Relaxed structures from a DFT study of antisite disorder in Pt2Si (I4/mmm); long-range order parameter 0.75, where 1 is ordered and 0 random

They can include metastable forms, forms that only their symmetry keeps from distorting, and reference structures, such as a clean host or a free molecule. Many lattices were held, and may come from another functional. Learned potentials proposed many of the starting structures, and made any amorphous part.

A periodic cell (132 Pt and 66 Si atoms), relaxed in PBEsol with the lattice free:
198
Lattice="12.0459 -7.8535 0.2106 -5.9047 -9.3964 -9.1015 3.6755 7.662 -12.1053" pbc="T T T"
Pt 0.925 -3.116 -20.433
Pt 3.258 -4.836 -20.212
Pt 5.24 -6.944 -20.103
Pt 9.224 -7.557 -19.447
Pt -0.702 -1.147 -19.106
Si 3.134 -6.805 -18.833
Pt 5.553 -4.019 -18.842
Pt 3.417 -2.341 -18.65
Pt -1.014 -3.852 -18.618
Si 7.082 -7.031 -18.483
Si 1.235 -3.119 -18.033
Si 7.642 -4.107 -17.69
Pt 7.755 -9.18 -17.648
Pt 2.843 -4.837 -17.365
Pt 5.081 -6.551 -17.295
Pt 1.603 0.175 -17.172
Pt 9.961 -7.668 -16.71
Si 1.254 -6.615 -16.585
Pt -0.177 -1.796 -16.581
Si 5.755 -8.714 -16.414
Pt 7.731 -6.002 -16.275
Pt -2.695 -3.081 -16.347
Pt 7.68 -2.074 -16.273
Pt 0.231 -4.519 -16.16
Pt 9.703 -3.974 -16.18
Pt 5.78 -0.032 -16.184
Pt 5.611 -4.058 -16.121
Pt 11.888 -5.828 -15.939
Pt 3.479 -1.662 -15.79
Pt -0.925 -7.034 -15.567
Si 8.408 -8.962 -15.275
Pt 3.196 -7.01 -15.316
Si 2.118 -9.158 -15.227
Si -1.995 -4.898 -15.051
Si 1.428 -2.704 -14.987
Pt 4.414 -9.861 -14.751
Si 5.78 -5.968 -14.78
Si 9.793 -5.915 -14.787
Si 5.657 -2.144 -14.833
Si 9.63 -1.956 -14.778
Si 1.891 2.004 -14.754
Pt 3.199 -4.282 -14.655
Pt 1.029 -0.237 -14.594
Si 5.217 2.482 -14.57
Pt 7.123 -10.979 -14.254
Pt 6.437 -8.141 -14.141
Pt -0.968 -2.747 -14.075
Pt 10.025 -8.044 -13.869
Pt 3.79 0.534 -13.866
Pt 7.547 2.28 -13.926
Pt 0.141 -9.064 -13.778
Si 6.365 0.176 -13.825
Pt 9.534 0.16 -13.556
Si 2.056 -6.158 -13.467
Pt 1.768 4.054 -13.536
Pt -0.154 -5.397 -13.382
Pt 7.646 -1.902 -13.406
Pt 7.979 -6.075 -13.256
Pt 9.765 -3.909 -13.277
Pt 11.576 -1.834 -13.298
Pt 11.809 -5.835 -13.192
Pt 5.976 -4.113 -13.182
Pt 4.098 -2.143 -12.975
Si -4.053 -6.65 -12.765
Pt 4.403 -6.296 -12.792
Pt -2.899 -4.451 -12.849
Pt 2.713 -8.404 -12.725
Pt 1.553 -3.322 -12.619
Si 2.084 -0.941 -12.613
Pt 4.052 3.007 -12.414
Pt 5.01 -10.892 -12.337
Si -0.768 -7.31 -12.194
Pt -0.198 -0.433 -12.182
Si 5.128 -8.554 -12.071
Pt 8.114 -8.674 -12.023
Si 11.567 0.287 -11.994
Si 7.308 -10.988 -11.805
Si 10.114 -9.982 -11.782
Si 7.909 -4.1 -11.785
Si 11.865 -3.862 -11.842
Si 7.593 1.166 -11.811
Si 4.541 5.266 -11.837
Si 3.863 -4.175 -11.68
Pt 5.84 -0.416 -11.563
Pt 6.805 3.413 -11.514
Si 3.85 0.865 -11.438
Pt 2.242 -11.107 -11.175
Si 0.044 -4.638 -11.129
Pt 0.528 -8.926 -11.035
Pt 14.786 -1.097 -10.974
Pt 4.017 -13.078 -10.926
Pt 9.494 0.19 -10.839
Pt 1.897 3.972 -10.834
Pt 7.874 -2.014 -10.548
Pt 11.916 -1.678 -10.545
Pt -2.896 -8.437 -10.374
Pt 11.914 -5.936 -10.37
Pt 9.956 -3.888 -10.393
Pt 1.898 -0.095 -10.405
Pt 8.109 -13.654 -10.314
Si 2.648 -8.126 -10.283
Pt 8.044 -5.985 -10.269
Pt 5.92 -4.032 -10.306
Pt -2.027 -3.98 -10.216
Pt 0.025 -2.214 -10.175
Pt 3.986 -2.007 -10.215
Pt 3.956 -6.122 -10.051
Si 4.971 3.145 -10.058
Pt 10.004 -7.975 -10.005
Pt 6.174 -7.926 -10.032
Pt 2.076 -4.104 -10.013
Pt 4.225 -9.832 -9.934
Pt -0.451 -6.602 -9.879
Pt 6.107 -11.811 -9.833
Pt 8.057 -9.888 -9.658
Si 4.751 -14.818 -9.512
Pt 6.862 1.556 -9.488
Si 1.808 -12.368 -9.175
Si -4.956 -8.955 -9.238
Si 9.923 -1.733 -9.184
Si 1.795 2.09 -9.2
Pt 4.124 1.111 -9.082
Si -0.674 -9.55 -8.996
Si 13.946 -2.203 -8.956
Si 6.013 -1.861 -9.018
Si 10.023 -5.857 -8.852
Si 6.041 -5.907 -8.765
Si 1.972 -1.973 -8.769
Pt 1.669 -9.874 -8.745
Si 1.823 -6.079 -8.688
Si -2.406 -5.87 -8.641
Si 10.136 -9.882 -8.47
Si 6.022 -9.835 -8.377
Pt 3.272 3.727 -8.363
Si 6.836 -13.521 -8.348
Pt 9.406 0.477 -8.175
Pt 3.871 -13.052 -8.093
Pt -1.896 -7.991 -7.76
Pt 11.904 -1.78 -7.744
Pt 10.039 -3.782 -7.55
Pt 8.036 -1.89 -7.648
Pt 1.977 0.159 -7.587
Pt 6.014 -3.851 -7.462
Pt 6.066 -0.026 -7.471
Pt 8.053 -5.835 -7.357
Pt 11.998 -5.73 -7.44
Pt 3.968 -1.931 -7.418
Pt 4.023 -5.881 -7.287
Pt 1.989 -3.981 -7.26
Pt 0.018 -1.989 -7.27
Pt 10.037 -7.801 -7.178
Pt -1.999 -3.948 -7.16
Pt 6.05 -7.796 -7.122
Pt -0.066 -5.96 -7.146
Pt 3.965 -9.794 -7.038
Pt 2.016 -7.828 -7.047
Pt 6.051 -11.752 -6.89
Pt 8.079 -9.809 -6.94
Pt -3.843 -6.036 -6.715
Si 3.987 0.174 -6.217
Si 8.061 -3.793 -6.072
Si -0.022 0.236 -6.057
Si 12.059 -3.599 -6.038
Pt 2.156 2.845 -6.044
Si 4.028 -3.847 -5.927
Si 0.052 -3.922 -5.793
Si 4.002 -7.814 -5.697
Si 8.054 -7.742 -5.721
Si 0.146 -7.879 -5.614
Si 8.097 -11.722 -5.439
Pt 1.68 -1.123 -5.174
Pt 8.024 -1.758 -4.807
Pt 10.007 -3.607 -4.661
Pt 11.833 -5.622 -4.622
Pt 6.083 -3.782 -4.603
Pt 4.147 -1.836 -4.576
Pt 4.05 -5.753 -4.489
Pt 8.046 -5.713 -4.466
Pt 2.059 -3.779 -4.413
Pt 10.045 -7.775 -4.284
Pt 6.022 -7.734 -4.282
Pt 0.047 -5.765 -4.272
Pt -1.838 -3.646 -4.246
Pt 7.996 -9.668 -4.119
Si -0.265 -1.737 -4.141
Pt 3.291 0.938 -4.047
Si 6.143 -1.696 -3.298
Si 10.028 -5.639 -3.074
Si 6.014 -5.645 -3.039
Si 2.225 -0.894 -2.805
Si 9.8 -9.551 -2.568
Pt 12.311 -6.274 -1.92
Pt -0.002 -1.326 -1.751
Pt 6.02 -3.595 -1.728
Pt 2.226 -3.027 -1.673
Pt 4.364 -1.439 -1.728
Pt 7.926 -5.577 -1.61
Pt 9.851 -7.491 -1.254

A periodic cell (132 Pt and 66 Si atoms), relaxed in PBEsol with the lattice free:
198
Lattice="-9.7467 9.7679 -3.2153 5.8521 9.6393 9.2074 7.7552 4.0035 -12.412" pbc="T T T"
Si -0.142 15.655 -12.766
Si -0.456 11.828 -12.604
Si 3.831 7.98 -12.439
Pt -2.551 12.109 -11.47
Pt 1.756 15.679 -11.275
Pt 5.847 8.143 -11.158
Pt -0.282 13.738 -11.181
Pt 7.751 6.001 -11.071
Si 1.825 11.715 -11.113
Pt -0.085 9.999 -10.973
Pt 3.768 9.988 -10.96
Pt 1.86 7.894 -10.899
Si 5.688 6.206 -9.873
Pt -2.524 10.112 -9.655
Si 1.698 13.89 -9.723
Si 1.792 17.461 -9.579
Si 1.873 9.799 -9.466
Si 5.819 10.03 -9.441
Si -2.24 13.214 -9.441
Pt 5.436 13.922 -9.271
Pt -2.225 15.415 -8.622
Si 5.558 4.047 -8.538
Pt -0.281 17.355 -8.401
Pt 1.98 11.948 -8.305
Pt -0.156 13.664 -8.29
Pt 7.444 5.805 -8.223
Pt 3.892 5.852 -8.234
Pt 5.679 7.913 -8.167
Pt -0.072 10.018 -8.176
Pt 3.804 17.58 -8.168
Pt 9.528 7.782 -7.999
Pt 1.956 7.89 -8.011
Pt 3.828 9.874 -8.041
Pt -4.245 13.363 -7.966
Pt 1.865 15.574 -7.974
Pt -1.905 8.023 -7.933
Pt 7.662 9.814 -7.859
Si 3.617 13.865 -7.913
Pt 1.776 19.374 -7.843
Pt 5.716 11.827 -7.686
Pt 7.68 13.807 -7.693
Pt -2.065 11.752 -7.61
Pt 5.787 15.812 -7.518
Pt -4.094 9.942 -7.449
Pt 0.085 6.026 -7.261
Si -5.796 11.584 -7.207
Si 7.445 7.757 -6.538
Si -0.021 8.397 -6.466
Si 4.168 19.318 -6.497
Si 3.936 4.31 -6.361
Si 4.024 7.522 -6.411
Si 3.579 11.667 -6.448
Pt -0.522 15.577 -6.429
Si 3.785 23.304 -6.409
Si 7.639 11.791 -6.283
Pt 0.184 11.902 -6.32
Pt -3.45 15.356 -6.294
Si 7.775 15.914 -6.277
Si 3.763 16.163 -6.268
Si -3.511 7.875 -6.217
Si -3.622 11.985 -5.84
Pt 3.711 13.865 -5.509
Pt 1.969 7.811 -5.28
Si 1.806 19.178 -5.303
Pt 3.946 9.695 -5.185
Pt 3.552 21.275 -5.065
Pt 1.775 15.809 -5.007
Pt 7.482 9.735 -4.926
Pt 5.758 7.672 -4.755
Pt 5.622 11.88 -4.836
Pt 11.598 13.592 -4.799
Pt 7.654 13.79 -4.84
Pt 9.708 15.713 -4.778
Pt -0.035 17.752 -4.803
Pt -1.622 7.768 -4.696
Pt -3.591 9.771 -4.697
Pt -5.725 11.485 -4.652
Pt 9.525 11.615 -4.732
Pt 5.673 15.686 -4.666
Pt 2.296 3.583 -4.611
Pt -7.911 9.76 -4.578
Pt 0.166 9.868 -4.59
Pt 2.118 11.747 -4.596
Pt 7.715 17.641 -4.601
Pt 5.731 19.519 -4.646
Pt 0.122 13.793 -4.486
Pt 3.661 17.793 -4.528
Pt 3.849 5.815 -4.413
Pt -1.727 11.857 -4.422
Pt 0.368 5.807 -4.273
Pt -3.88 13.733 -4.193
Pt -1.913 15.751 -4.187
Si 1.218 21.303 -4.133
Pt -5.754 8.808 -3.561
Si 9.393 9.27 -3.566
Si 9.667 13.706 -3.449
Si 5.449 9.766 -3.313
Si 4.78 13.724 -3.313
Si -1.747 9.792 -3.151
Si -1.859 5.875 -3.142
Si 2.297 7.152 -3.066
Pt 2.342 9.54 -3.071
Pt 2.378 13.906 -3.113
Si 5.765 17.56 -3.148
Si -1.693 13.795 -2.954
Pt -1.979 18.111 -3
Si 1.931 16.899 -2.945
Pt 1.883 19.371 -2.775
Si 1.925 2.243 -2.486
Si 2.04 4.721 -2.487
Si 7.422 13.652 -2.394
Si 9.023 11.703 -2.228
Pt 7.641 9.893 -2.02
Pt 5.835 11.892 -2.01
Pt 9.462 15.522 -1.874
Pt 5.885 7.847 -1.776
Pt -3.859 9.741 -1.794
Pt -5.819 11.683 -1.823
Si -4.208 13.584 -1.816
Pt 11.545 13.7 -1.842
Pt 5.937 15.421 -1.798
Pt -1.805 7.83 -1.746
Pt -7.832 9.67 -1.736
Pt -1.885 4.015 -1.574
Pt -1.954 11.784 -1.617
Pt 4.005 17.44 -1.59
Pt -3.831 5.893 -1.511
Pt 0.203 5.931 -1.491
Pt 3.935 5.893 -1.487
Pt 0.086 9.793 -1.495
Pt -0.113 1.959 -1.417
Pt 2.021 11.734 -1.394
Pt 0.13 13.707 -1.414
Pt -1.9 15.627 -1.377
Pt 0.191 17.466 -1.362
Pt -5.878 7.829 -1.088
Pt 4.165 9.88 -1.115
Pt 2.131 15.527 -1.052
Pt 3.968 13.565 -1.004
Pt 2.159 7.927 -0.82
Pt -1.51 19.463 -0.752
Si 0.923 19.564 -0.499
Si 3.432 3.791 -0.428
Si -3.622 7.838 -0.226
Si -3.966 11.621 -0.242
Si 0.185 3.996 -0.114
Si -0.104 7.871 0.03
Si 0.026 11.766 -0.033
Si -3.918 15.494 -0.015
Si 7.479 15.46 0.009
Si 4.527 7.775 0.159
Si 4.248 15.548 0.235
Si 0.069 15.582 0.17
Si 2.148 10.077 0.27
Si 4.734 11.747 0.269
Si 7.825 10.785 0.355
Pt -4.131 9.666 1.198
Pt -2.011 11.628 1.198
Pt 9.916 11.768 1.256
Pt -3.956 13.527 1.349
Pt -1.974 15.466 1.442
Pt 2.01 3.93 1.478
Pt 0.092 5.974 1.521
Pt -1.972 7.89 1.489
Pt 0.099 13.567 1.538
Pt -5.933 15.462 1.458
Pt 4.01 5.817 1.584
Pt 0.046 9.808 1.568
Pt 7.847 13.61 1.575
Pt -3.962 17.413 1.644
Pt 2.107 15.485 1.656
Pt 0.037 17.468 1.73
Pt 4.058 9.789 1.837
Pt 2.063 7.872 1.879
Pt 2.068 11.781 1.908
Pt 4.075 13.56 1.853
Pt -1.75 19.613 1.902
Pt 6.202 11.556 2.047
Pt 5.97 7.81 2.054
Si -1.868 13.289 2.929
Si -2.062 17.532 3.021
Si 1.959 5.809 3.105
Si 1.892 9.817 3.322
Si 6.038 13.656 3.318
Si 6.02 9.657 3.555
Si 0.144 16.786 4.048
Pt -1.92 15.445 4.171
Pt 0.139 13.639 4.337
Pt 2.152 15.518 4.367
Pt -4.001 17.325 4.511
Pt 1.887 7.734 4.706
Pt 1.995 11.754 4.73
Pt 4.029 13.587 4.669
Pt 3.894 9.67 4.755
Pt 5.954 11.631 4.899
Pt -0.025 15.681 6.068
Si 3.768 7.581 6.236
Si 3.904 11.666 6.18

A periodic cell (132 Pt and 66 Si atoms), relaxed in PBEsol with the lattice free:
198
Lattice="13.6418 -1.8989 3.0961 -2.013 -13.6868 -3.0597 1.9621 1.9987 -15.4689" pbc="T T T"
Pt 1.848 -11.718 -17.121
Pt 3.862 -9.747 -17.035
Pt 1.939 -7.752 -17.049
Si 5.344 -11.507 -16.404
Si 6.966 -9.502 -15.654
Si 1.915 -9.785 -15.581
Pt 9.373 -9.347 -15.645
Si 1.887 -5.805 -15.504
Si 5.853 -5.774 -15.437
Si 1.893 -1.915 -15.424
Pt -0.036 -9.789 -14.159
Pt 3.956 -9.736 -14.188
Pt 1.915 -7.826 -14.208
Pt 2.023 -11.765 -14.051
Pt 6.033 -11.502 -14.124
Pt 11.632 -9.629 -14.096
Pt 3.863 -5.804 -14.104
Pt 13.567 -11.619 -13.957
Pt 5.919 -7.775 -14.046
Pt 11.754 -5.767 -13.959
Pt 9.701 -11.605 -13.906
Pt 13.647 -7.71 -13.943
Pt 1.88 -3.834 -13.95
Pt 5.808 -3.82 -13.937
Pt 3.864 -1.873 -13.947
Pt 5.871 0.151 -13.895
Pt 7.791 -5.738 -13.824
Pt 9.77 -3.83 -13.8
Pt 7.748 -1.85 -13.835
Pt 1.867 0.017 -13.814
Pt 9.753 -7.65 -13.666
Pt 11.746 -1.865 -13.637
Pt 9.672 0.092 -13.574
Pt 7.904 -9.615 -13.475
Si 3.97 -7.874 -12.691
Si 4.036 -11.575 -12.636
Si 11.624 -11.711 -12.501
Si 0.115 -11.536 -12.469
Si 3.805 -3.796 -12.467
Si 11.749 -7.57 -12.373
Si 11.786 -3.998 -12.417
Si 7.804 -3.754 -12.364
Si 3.853 0.012 -12.443
Si 11.746 0.315 -12.427
Si 7.777 -11.703 -12.342
Si 7.691 -7.61 -12.242
Si 7.667 -0.011 -12.15
Si 15.323 0.069 -12.171
Pt 1.925 -7.653 -11.528
Pt 11.666 -9.668 -11.378
Pt 3.908 -5.86 -11.333
Pt 2.152 -11.73 -11.091
Pt 9.695 -11.654 -10.965
Pt 5.788 -11.613 -10.978
Pt 5.801 -3.895 -11.039
Si 11.689 -1.881 -11.042
Pt 11.654 -13.608 -10.851
Pt 3.986 -9.547 -10.863
Pt 13.639 -7.732 -10.868
Pt 7.823 -5.673 -10.905
Pt 9.886 -3.697 -10.87
Pt 7.644 -9.561 -10.785
Pt 9.739 -7.679 -10.844
Pt 1.971 -3.877 -10.826
Pt 3.927 -1.899 -10.842
Pt 9.854 -0.044 -10.767
Pt 11.709 -5.754 -10.722
Pt 13.539 -3.733 -10.742
Pt 7.771 -1.907 -10.686
Si 5.685 -0.218 -10.686
Pt 13.436 -0.089 -10.677
Pt 2.004 0.029 -10.739
Pt 0.384 -9.795 -10.601
Si 5.783 -8.137 -10.159
Si 5.606 -13.555 -9.456
Si 2.25 -8.558 -9.426
Pt 5.655 -6 -9.367
Si 9.663 -13.514 -9.344
Pt 2.071 -6.158 -9.302
Si 9.668 -5.624 -9.328
Pt 10.33 -9.827 -9.153
Pt 13.076 -9.848 -9.177
Si 13.664 -5.754 -9.226
Si 5.857 -2.417 -9.208
Si 1.918 -2.013 -9.223
Si 9.803 -1.952 -9.167
Si 13.659 -1.967 -9.062
Si 1.497 -10.901 -8.818
Si 5.725 -10.479 -8.827
Pt 7.898 -9.818 -8.159
Pt 5.959 -0.061 -8.205
Pt 9.804 -7.585 -8.104
Pt 7.605 -13.646 -8.013
Pt 11.772 -13.519 -8.048
Pt 0.823 -12.932 -7.875
Pt 3.899 -2.076 -7.86
Pt 3.539 -10.054 -7.76
Pt 13.63 -7.656 -7.839
Pt 7.801 -1.992 -7.798
Pt 2.039 0.049 -7.81
Pt 9.714 0.056 -7.817
Pt 5.774 -8.144 -7.7
Pt 7.781 -5.866 -7.698
Pt 11.722 -5.749 -7.706
Pt 1.911 -3.965 -7.707
Pt 9.79 -3.874 -7.664
Pt 9.64 -11.833 -7.634
Pt 11.702 -1.902 -7.61
Pt -0.027 -5.962 -7.515
Pt 5.812 -4.02 -7.458
Pt 13.648 -3.841 -7.546
Pt 5.225 -12.307 -7.396
Pt 3.88 -5.97 -7.359
Si 11.737 -9.883 -7.296
Pt 1.843 -7.913 -7.186
Pt -0.008 -9.978 -7.138
Si 2.87 -12.132 -6.685
Si 4.152 -0.075 -6.655
Si 0.059 -4.043 -6.196
Si 3.753 -3.892 -6.153
Si 7.844 -3.947 -6.2
Si 7.897 -12.184 -6.121
Pt 8.256 -8.144 -6.102
Pt 11.514 -7.94 -6.11
Pt 11.83 -11.765 -6.022
Pt 6.445 -10.274 -5.953
Si 3.896 -7.943 -6.029
Si 11.739 -3.939 -6.017
Si -0.128 -7.801 -5.788
Si 0.066 -11.946 -5.724
Pt 7.729 -1.88 -5.014
Pt 3.862 -13.731 -4.869
Pt 5.939 -7.638 -4.881
Pt 7.975 -5.813 -4.781
Si 5.361 -11.932 -4.714
Pt 9.773 -3.751 -4.659
Pt 11.695 -1.777 -4.695
Pt 3.859 -5.771 -4.55
Pt 5.251 -0.625 -4.596
Pt 2.078 -11.686 -4.49
Pt 4.063 -9.772 -4.452
Pt 0.091 -5.793 -4.466
Pt 1.957 -3.69 -4.521
Pt 5.616 -3.623 -4.548
Pt 9.72 -11.69 -4.405
Pt 0.004 -9.787 -4.385
Si 8.333 -9.779 -4.437
Pt 1.979 -7.805 -4.382
Pt 11.673 -5.766 -4.37
Pt 13.667 -3.743 -4.326
Pt 11.857 -13.976 -4.246
Pt 7.565 -13.454 -4.207
Pt 11.701 -9.828 -4.197
Pt 9.829 -7.789 -3.956
Si 3.772 -2.266 -3.751
Pt 1.665 -1.206 -3.374
Si 13.679 -1.452 -3.275
Si 9.757 -13.704 -3.053
Si 2.139 -13.632 -3.075
Pt 6.052 -5.773 -3.052
Si 2.035 -9.755 -2.969
Si 5.822 -9.064 -3.027
Si 2.056 -5.729 -2.971
Pt 9.524 -1.701 -2.961
Si 9.619 -5.54 -2.946
Si 6.694 -2.072 -2.914
Si 5.107 -13.68 -2.561
Pt 6.08 -11.543 -2.501
Si 10.401 -9.613 -2.328
Pt 7.961 -9.484 -2.077
Si 13.601 -3.757 -1.774
Pt 11.821 -2.025 -1.576
Pt 7.752 -13.597 -1.545
Pt 9.753 -11.682 -1.491
Pt 3.987 -9.765 -1.493
Pt 1.989 -7.784 -1.513
Pt 0.038 -5.861 -1.497
Pt 1.882 -3.834 -1.466
Pt 3.929 -5.746 -1.404
Pt 11.879 -5.618 -1.447
Pt 3.752 -1.875 -1.391
Pt 11.696 -13.708 -1.328
Pt 9.895 -7.579 -1.268
Pt 5.894 -3.745 -1.316
Pt -0.045 -1.902 -1.321
Pt 5.915 -7.642 -1.183
Pt 7.876 -5.745 -1.177
Pt 9.792 -3.784 -1.23
Si 1.815 -0.3 -1.164
Pt 7.857 -1.778 -0.883
Si 11.625 -11.583 -0.009
Si 11.827 -7.794 0.036
Si 7.856 -7.945 0.107
Si 3.861 -3.838 0.058
Si 11.73 -3.806 0.167
Si 7.826 -3.842 0.28
Pt 11.733 -5.829 1.531
Pt 11.682 -1.86 1.563
